Relaxed surfaces of Ag2Cd2AlV3O12 (Cc)

Miller indices refer to the conventional cell with roughly a = 12.2 Å, b = 13.2 Å, c = 6.8 Å, beta = 112.8°. A slab's termination, or an adsorbate's site, needn't be the most stable one. Unless it was free, the lattice is the bulk crystal's, which may come from another functional.

A (010) slab (8 Ag, 4 Al, 8 Cd, 48 O and 12 V atoms), relaxed in PBEsol with the first 32 atoms held:
80
Lattice="6.7638 0 0 -2.1572 11.2612 0 0 0 28.2077" pbc="T T F"
O 2.278 2.63 11.502
O 4.881 1.711 11.759
O -0.791 8.821 11.951
Al 1.164 8.891 11.988
O 3.087 9.248 11.958
Cd 0.142 2.456 12.139
O 1.308 7.046 12.342
O 0.272 4.589 12.521
V 3.621 2.516 12.579
V 4.485 8.616 12.798
O 4.101 4.111 12.915
O 4.264 6.963 12.969
O 1.178 9.387 13.829
O 3.175 1.628 13.999
Ag 2.435 5.624 13.991
Ag -0.579 11.17 14.011
O -0.207 1.628 14.209
Ag -0.947 5.624 14.216
Ag 2.803 11.17 14.197
O 4.56 9.387 14.379
O 0.882 6.963 15.239
O 0.719 4.111 15.293
V 1.103 8.616 15.409
V 0.239 2.516 15.629
O 3.654 4.589 15.687
O 4.69 7.046 15.865
Cd 3.524 2.456 16.068
Al 4.546 8.891 16.22
O -0.294 9.248 16.25
O 2.591 8.821 16.257
O 1.499 1.711 16.449
O 5.66 2.63 16.706
O 1.775 7.7 7.537
O -0.883 4.674 7.591
Ag 0.43 6.196 7.571
O 5.528 2.023 7.766
Ag 6.638 0.28 8.009
V 5.637 3.414 8.667
O 2.943 9.927 8.743
V 2.461 8.306 8.946
O -0.77 10.221 8.947
O 2.361 1.487 9.242
O 4.034 3.67 9.51
O 3.83 7.38 9.495
Cd -0.924 8.14 9.551
O 0.343 3.264 9.661
Al 2.229 3.256 9.812
V 1.868 0.11 10.123
O 1.227 8.287 10.184
O 2.03 5.067 10.374
O -0.631 6.115 10.458
Cd 3.036 11.114 10.582
Cd 4.087 5.564 10.939
O 0.5 0.436 11.11
O 0.928 10.683 11.21
V 0.754 5.737 11.384
V 4.136 5.737 16.823
O 4.31 10.683 16.998
O 3.882 0.436 17.098
Cd 0.705 5.564 17.269
Cd -0.346 11.114 17.626
O 2.751 6.115 17.75
O 5.411 5.067 17.834
O 4.609 8.287 18.023
V 5.25 0.11 18.084
Al 5.611 3.256 18.395
O 3.725 3.264 18.547
O 0.652 3.67 18.698
O 0.448 7.38 18.713
Cd 2.458 8.14 18.657
O 5.743 1.487 18.966
V -0.921 8.306 19.262
O 2.612 10.221 19.261
V 2.256 3.414 19.541
O -0.439 9.927 19.465
Ag 3.256 0.28 20.199
O 2.146 2.023 20.442
O 2.499 4.674 20.616
Ag 3.812 6.196 20.637
O 5.157 7.7 20.671

A (11-1) slab (8 Ag, 4 Al, 8 Cd, 48 O and 12 V atoms), relaxed in PBEsol with the first 35 atoms held:
80
Lattice="8.9383 0 0 -2.4004 9.4193 0 0 0 27.8471" pbc="T T F"
Al -0.913 4.228 11.473
O 0.472 5.506 11.45
O 4.634 5.99 11.776
O 2.36 1.196 12.183
O 0.119 2.921 12.402
O 2.756 3.922 12.373
O 6.792 7.541 12.58
V 5.303 0.344 12.823
O 7.018 0.114 12.926
V 1.783 2.672 12.921
Cd 5.058 4.059 12.866
Ag 2.285 6.205 12.945
Cd -0.172 8.464 13.137
O 7.283 4.757 13.205
O 4.885 1.885 13.421
O 2.02 8.579 13.663
Ag 7.786 2.045 14.29
O 0.222 6.456 14.309
Cd 5.522 7.995 14.306
O 1.891 2.692 14.643
O 3.866 6.625 14.606
V -1.002 5.379 14.702
O -1.587 9.262 14.669
O 4.742 4.095 15.076
Cd 4.173 1.954 15.491
O -0.349 4.021 15.613
O 6.803 6.261 15.657
V 3.862 5.392 15.761
O 6.3 1.387 15.983
O 2.182 5.093 16.006
Ag 1.578 7.47 16.009
O 3.075 0.196 16.136
V 1.391 0.129 16.253
Al 1.316 3.455 16.35
O 5.329 8.411 16.495
O 0.17 2.905 7.375
Cd -1.137 4.607 8.24
O 5.882 3.767 8.54
O 2.176 3.986 8.726
O -0.056 6.377 8.726
V 1.021 2.826 8.805
O 6.531 1.138 9.125
O 1.826 1.225 9.297
Ag -1.937 9.119 9.375
Cd 3.559 8.57 9.614
V 5.736 2.552 9.698
O 2.347 6.883 9.887
O 5.549 7.778 9.878
O 4.074 2.26 9.964
O -0.215 3.359 9.962
Ag 3.514 4.815 10.181
V 0.673 6.728 10.2
Al 3.086 0.804 10.571
O 7.063 5.586 10.582
O 0.183 8.374 10.704
O 4.767 0.21 11.173
Ag 8.053 1.148 11.195
O 6.434 3.149 11.232
V 6.044 6.768 11.227
O 0.744 1.67 16.73
O 2.996 3.003 17.128
V 6.63 0.183 17.204
O 4.659 6.011 17.236
Al 6.325 6.989 17.202
O -1.308 8.29 17.402
O 2.908 8.607 17.733
O 0.557 4.032 18.027
O 7.098 5.873 18.409
O 7.424 0.803 18.554
Cd 2.918 6.427 18.563
Ag 6.074 4.072 18.697
Cd 0.183 1.996 18.909
V 3.318 2.924 18.859
V -0.175 5.378 18.941
O 0.835 6.801 18.872
Ag 0.647 9.074 18.887
O 4.911 2.417 19.028
O 2.241 1.677 19.496
O 3.12 4.487 19.486
O -0.321 4.842 20.442

A (110) slab (8 Ag, 4 Al, 8 Cd, 48 O and 12 V atoms), relaxed in PBEsol with the first 47 atoms held:
80
Lattice="6.7638 0 0 2.3033 8.6365 0 0 0 32.6771" pbc="T T F"
O 1.308 3.258 11.67
O 2.062 0.462 11.928
V 0.782 1.659 12.044
Cd 4.158 1.325 12.058
O 4.264 3.679 12.142
V 7.867 6.607 12.479
O 6.469 7.656 12.548
Al 4.546 7.401 12.799
O 2.591 7.384 12.876
O 7.036 1.791 13.65
O 7.646 5.4 13.621
Ag 2.435 3.582 13.823
Ag 5.817 3.752 13.97
O 4.69 5.929 13.967
O 4.101 1.779 14.268
O 4.581 8.378 14.471
Cd 0.142 0.111 15.018
V 3.621 0.484 15.259
O 7.184 7.974 15.335
V 4.164 5.799 15.604
O 3.654 4.192 15.714
O 7.483 3.582 15.819
Cd 7.54 5.836 15.937
O 2.808 6.758 16.014
O 5.444 6.093 16.77
O 3.175 0.982 16.858
O 6.557 1.141 16.995
V 7.002 2.797 17.247
Cd 3.524 3.091 17.58
O 5.66 3.687 17.863
Ag 3.882 8.506 18.17
Ag 4.96 0.011 18.291
O 7.548 5.697 18.289
O 1.499 2.894 18.392
O 3.67 5.413 18.608
Al 5.624 5.487 18.579
V 2.181 5.922 19.316
O 5.639 7.206 19.403
O 3.887 2.405 19.696
O 2.257 7.623 19.762
O 5.768 4.553 20.209
O 6.523 1.756 20.467
Cd 1.855 2.619 20.597
V 5.242 2.954 20.583
O 1.96 4.974 20.681
V 5.563 7.902 21.018
O 1.863 0.314 21.087
O 2.592 1.527 6.948
V 2.246 1.455 8.498
O 1.261 0.084 8.799
O 1.124 2.858 8.913
Cd 5.812 2.132 9.099
O 3.819 1.387 9.425
O 3.054 4.474 9.831
Ag 2.27 7.429 9.766
Ag 5.833 7.81 9.919
O 5.983 4.244 9.979
Al 1.201 4.203 10.146
V 4.463 4.676 10.785
O 7.898 5.942 10.812
O 6.169 1.204 11.121
O 4.568 6.359 11.232
O 4.723 0.053 21.332
Al 6.694 0.037 21.362
O 4.721 3.125 22.202
O 5.345 6.744 22.255
Ag 3.515 5.127 22.408
Ag 6.863 5.12 22.44
O 2.249 7.127 22.384
O 1.402 3.326 22.641
O 6.896 0.917 22.974
V 1.084 2.102 23.811
Cd 4.857 1.772 24.012
V 8.57 7.149 24.086
O 2.649 1.489 24.34
O 7.978 5.633 24.347
Cd 5.139 7.875 24.437
O 7.212 8.249 24.499
O 6.75 2.621 24.955
O 3.241 7.32 25.002

A (120) slab (16 Ag, 8 Al, 16 Cd, 96 O and 24 V atoms), relaxed in PBEsol with the first 76 atoms held:
160
Lattice="6.7638 0 0 2.4494 26.0538 0 0 0 27.1636" pbc="T T F"
O 7.629 22.046 11.198
O 3.321 19.249 11.328
O 3.8 22.657 11.299
O 7.036 3.171 11.392
O 5.391 15.075 11.394
O 2.278 0.965 11.496
O 6.703 19.355 11.509
O 1.73 11.504 11.645
O 1.512 14.703 11.602
Al 3.467 14.782 11.599
V 4.31 24.211 11.721
V 1.103 8.104 11.865
O 4.101 2.956 11.973
Cd 7.686 24.137 12.048
Cd 0.142 1.135 12.135
Ag 2.435 4.806 12.143
O 4.881 0.301 12.18
O 4.366 10.638 12.161
Ag 1.724 17.769 12.203
Ag 5.817 4.919 12.337
O 6.469 9.073 12.273
V 7.149 20.836 12.29
Al 4.546 8.749 12.427
V 6.788 14.951 12.438
Ag 5.106 17.862 12.363
O 2.954 24.983 12.423
V 3.621 1.409 12.484
O 0.882 6.589 12.548
O 2.591 8.708 12.494
Cd 6.462 11.411 12.566
V 3.085 11.732 12.663
Cd 3.67 21.005 12.701
O 3.611 13.365 12.833
O 3.481 16.136 12.941
O 5.59 24.107 12.92
O 4.69 6.976 13.048
O 5.806 21.476 13.164
O 6.567 13.608 13.417
O 6.863 16.413 13.417
O 8.409 20.552 13.404
O 0.719 4.152 14.028
O 3.654 4.763 14.129
O 3.175 1.355 14.158
O 2.576 11.33 14.223
O 7.694 23.234 14.225
O 6.557 1.46 14.34
O 4.581 9.125 14.327
O 3.816 22.862 14.433
Al 5.77 22.941 14.43
O 4.033 19.663 14.475
V 4.164 6.317 14.552
V 3.406 16.264 14.695
O 6.404 11.116 14.803
Cd 0.776 6.242 14.878
O 7.184 8.46 15.011
Cd 2.445 9.295 14.965
Ag 4.739 12.965 14.973
O 6.669 18.798 14.991
Ag 4.028 25.928 15.033
V 7.002 2.942 15.121
O 2.009 17.232 15.104
Ag 1.357 13.078 15.168
Ag 7.41 26.021 15.194
O 2.808 7.089 15.254
V 5.924 9.568 15.315
O 4.894 16.867 15.325
Al 6.849 16.909 15.258
V 2.328 23.111 15.269
O 3.185 14.749 15.379
Cd 2.001 19.571 15.396
Cd 3.524 3.11 15.531
V 5.388 19.891 15.493
O 5.914 21.524 15.664
O 5.444 6.212 15.75
O 5.785 24.296 15.772
O 6.993 15.136 15.879
O 8.235 25.626 7.471
O 2.928 16.456 7.565
O 5.114 13.836 8.289
O 1.757 14.197 8.37
O 3.758 11.319 8.527
O 3.027 6.887 8.557
O 6.203 6.82 8.664
O 6.17 3.363 8.789
V 2.027 15.815 8.761
O 2.104 19.229 8.843
Cd 5.031 15.995 8.886
O 7.169 16.552 9
V 8.052 25.874 9.028
Al 1.243 6.71 9.074
O 4.819 18.36 9.064
O 4.053 21.071 9.132
O 4.026 0.748 9.295
O 2.105 2.476 9.276
V 4.644 12.604 9.287
Cd 6.917 18.666 9.343
Ag 2.492 22.629 9.304
V 4.583 6.775 9.422
Ag 2.562 9.826 9.398
O 0.353 0.577 9.642
Cd 4.227 3.022 9.646
V 3.581 19.466 9.589
Al 2.219 0.604 9.724
Ag 5.431 9.9 9.708
V 0.739 3.483 9.778
O 1.34 5.125 9.825
O 7.953 24.306 9.768
Ag 5.837 21.905 9.927
Cd 1.285 12.942 9.96
O 1.292 8.169 10.105
O 6.107 11.985 10.165
O 3.171 15.942 10.167
O 4.783 24.854 10.202
O 4.472 5.349 10.277
O 3.559 13.274 10.427
O 4.58 8.067 10.607
O 5.62 3.495 15.966
O 2.444 24.71 16.085
O 1.495 2.65 16.224
O 2.127 21.937 16.41
O 5.518 9.451 16.98
O 2.681 9.933 16.989
O 5.888 12.842 17.009
Al 5.584 4.9 17.113
O 3.658 4.966 17.149
O 0.657 5.387 17.127
O 6.905 17.358 17.131
O 4.924 19.478 17.08
O 2.383 12.624 17.322
V 6.339 14.464 17.36
O 3.858 1.803 17.514
V 5.764 24.337 17.547
O 8.575 19.641 17.62
Cd 4.783 17.37 17.734
Ag 3.966 8.098 17.759
Cd 2.757 14.751 17.794
Ag 3.769 21.268 17.803
Al 9.15 25.391 17.751
Ag 7.061 21.19 17.883
O 4.881 15.201 17.962
O 7.391 24.863 18.039
O 4.224 25.136 18.033
V 2.185 5.307 18.056
O 5.579 22.782 18.109
O 6.642 1.038 18.217
V 2.51 11.155 18.159
V 8.1 18.025 18.237
Cd 1.845 2.004 18.345
O 2.745 16.991 18.281
Cd 5.861 11.176 18.386
V 5.172 2.155 18.618
O 5.636 3.822 18.566
O 7.497 14.54 18.558
O 2.465 6.788 18.873
O 1.987 4.043 19.118
O 1.049 10.704 19.105
Ag 1.563 8.648 19.205
O 3.882 11.145 19.151
O 7.408 18.201 19.672
O 4.66 1.81 20.085
